Relaxed surfaces of Sc2Co3Ir (P63/mmc)

Miller indices refer to the conventional cell with roughly a = 4.9 Å, c = 8.2 Å. A slab's termination, or an adsorbate's site, needn't be the most stable one. Unless it was free, the lattice is the bulk crystal's, which may come from another functional.

A (10-12) slab (24 Co, 8 Ir and 16 Sc atoms), relaxed in r2SCAN:
48
Lattice="4.8231 0 0 0 11.9587 0 0 0 26.7044" pbc="T T F"
Sc 0 3.956 7.643
Co 1.226 1.25 8.088
Co 3.597 1.25 8.088
Sc 2.412 10.651 8.186
Co 0 6.686 8.595
Ir 2.412 3.27 8.871
Ir 0 9.11 8.888
Co 0 11.655 9.318
Sc 2.412 7.744 9.356
Co 1.186 5.232 9.861
Co 3.637 5.232 9.861
Sc 0 2.658 10.317
Sc 2.412 0.795 10.456
Co 1.244 10.205 10.842
Co 3.58 10.205 10.842
Sc 0 7.682 11.243
Co 2.412 3.75 11.412
Ir 2.412 6.29 11.841
Ir 0 0.269 11.863
Co 2.412 8.796 12.318
Sc 0 4.876 12.454
Co 1.237 2.307 12.852
Co 3.586 2.307 12.852
Sc 2.412 11.704 13.284
Sc 0 9.87 13.42
Co 1.175 7.308 13.853
Co 3.648 7.308 13.853
Sc 2.412 4.739 14.251
Co 0 0.819 14.386
Ir 2.412 9.346 14.842
Ir 0 3.325 14.863
Co 0 5.865 15.293
Sc 2.412 1.933 15.461
Co 1.168 11.369 15.862
Co 3.655 11.369 15.862
Sc 0 8.821 16.249
Sc 2.412 6.958 16.388
Co 1.226 4.384 16.844
Co 3.597 4.384 16.844
Sc 0 1.872 17.349
Co 2.412 9.92 17.386
Ir 2.412 0.506 17.816
Ir 0 6.346 17.834
Co 2.412 2.929 18.11
Sc 0 10.924 18.519
Co 1.186 8.367 18.616
Co 3.637 8.367 18.616
Sc 2.412 5.66 19.062

A (10-11) slab (36 Co, 12 Ir and 24 Sc atoms), relaxed in r2SCAN:
72
Lattice="9.8227 0 0 -2.3682 9.351 0 0 0 26.1609" pbc="T T F"
Ir 3.684 0.927 7.747
Sc 7.125 4.301 7.921
Sc 5.998 8.969 7.89
Co 1.35 0.345 7.992
Co 0.254 5.037 8.012
Sc 2.158 3.016 8.406
Sc 0.999 7.73 8.396
Co 5.737 0.168 8.993
Co 5.106 2.579 9
Co 4.515 4.805 9.157
Co 3.911 7.281 9.154
Ir 7.48 1.907 9.304
Ir 6.317 6.56 9.256
Co 0.094 1.267 9.608
Co -0.49 3.623 9.606
Co -1.059 5.932 9.599
Co -1.668 8.288 9.598
Sc 3.074 0.777 10.243
Sc 1.888 5.454 10.214
Sc 6.771 4.215 10.849
Sc 5.618 8.872 10.828
Co 3.825 3.472 10.868
Co 2.659 8.119 10.861
Ir 1.379 2.839 11.165
Ir 0.2 7.512 11.164
Co 8.724 2.217 11.546
Co 7.546 6.88 11.528
Sc 5.765 1.456 11.579
Sc 4.564 6.134 11.588
Sc 0.835 0.212 12.202
Sc -0.349 4.887 12.191
Co 3.219 2.031 12.794
Co 2.603 4.426 12.798
Co 2.031 6.7 12.794
Co 1.434 9.097 12.789
Ir 5.083 3.771 13.084
Ir 3.906 8.456 13.076
Co 8.138 0.845 13.366
Co 7.555 3.13 13.371
Co 6.958 5.528 13.366
Co 6.386 7.801 13.362
Sc 0.699 2.665 13.958
Sc -0.485 7.34 13.969
Co 2.633 0.66 14.614
Sc 5.592 1.42 14.581
Co 1.442 5.347 14.632
Sc 4.424 6.093 14.572
Ir 0.155 0.037 14.995
Ir -1.034 4.716 14.996
Sc 3.37 3.355 15.332
Co 6.329 4.108 15.299
Sc 2.217 8.013 15.311
Co 5.163 8.755 15.292
Sc 8.283 2.099 15.917
Sc 7.101 6.773 15.946
Co 1.44 1.609 16.552
Co 0.834 3.939 16.562
Co 0.225 6.295 16.561
Co -0.344 8.604 16.554
Ir 3.877 0.97 16.856
Ir 2.671 5.667 16.904
Co 5.077 4.946 17.006
Co 4.474 7.423 17.003
Co 6.251 0.297 17.16
Co 5.62 2.709 17.167
Sc 7.989 4.497 17.764
Sc 6.831 9.211 17.754
Co -1.088 7.19 18.147
Co 0.184 2.531 18.168
Sc 1.863 7.925 18.239
Sc 2.99 3.259 18.27
Ir 7.673 1.949 18.413

A (10-13) slab (30 Co, 10 Ir and 20 Sc atoms, net moment 1.4 μB), relaxed in r2SCAN with the first 18 atoms held:
60
Lattice="4.8231 0 0 2.4116 15.1738 0 0 0 26.4612" pbc="T T F"
Co 3.586 13.52 11.17
Co 6.06 13.52 11.17
Sc 2.412 0.922 11.269
Co 4.823 4.798 11.945
Ir 2.412 8.275 12.161
Co 4.823 11.752 12.377
Sc 4.823 0.454 13.053
Co 1.237 3.03 13.153
Co 3.586 3.03 13.153
Sc 2.412 5.634 13.232
Ir 4.823 14.137 13.339
Sc 4.823 7.466 13.446
Co 3.648 10.071 13.525
Co 5.998 10.071 13.525
Sc 2.412 12.646 13.624
Co 2.412 1.349 14.3
Ir 4.823 4.826 14.517
Co 2.412 8.302 14.733
Ir 2.411 15.051 7.58
Co 2.412 3.492 7.762
Sc 4.817 7.4 8.267
Sc 2.411 12.577 8.476
Sc 4.823 14.531 8.561
Ir 2.414 5.742 8.655
Co 3.647 9.911 8.667
Co 5.998 9.911 8.667
Co 1.211 1.812 8.811
Co 3.614 1.812 8.81
Sc 4.824 4.33 8.864
Co 2.41 8.166 9.564
Ir 4.823 11.85 9.709
Co 4.823 0.039 10.061
Sc 2.412 3.915 10.696
Co 1.168 6.467 10.784
Co 3.655 6.467 10.785
Sc 4.823 9.051 10.891
Ir 4.823 2.433 10.994
Sc 2.411 10.942 11.061
Sc 4.823 12.141 15.363
Co 3.587 14.725 15.523
Co 6.059 14.725 15.523
Sc 4.823 2.187 15.584
Ir 2.412 10.678 15.677
Sc 2.412 4.063 15.774
Co 1.246 6.64 15.894
Co 3.577 6.64 15.894
Sc 4.823 9.166 15.973
Co 2.412 13.071 16.738
Ir 2.411 1.187 17.023
Co 4.823 4.968 17.1
Sc 2.412 8.74 17.813
Co 3.613 11.261 17.822
Co 6.033 11.261 17.822
Co 1.189 3.171 17.916
Co 3.634 3.171 17.916
Sc 4.823 13.675 17.919
Ir 4.823 7.35 18.033
Sc 4.823 0.621 18.108
Sc 2.411 5.69 18.418
Co 4.823 9.624 18.891
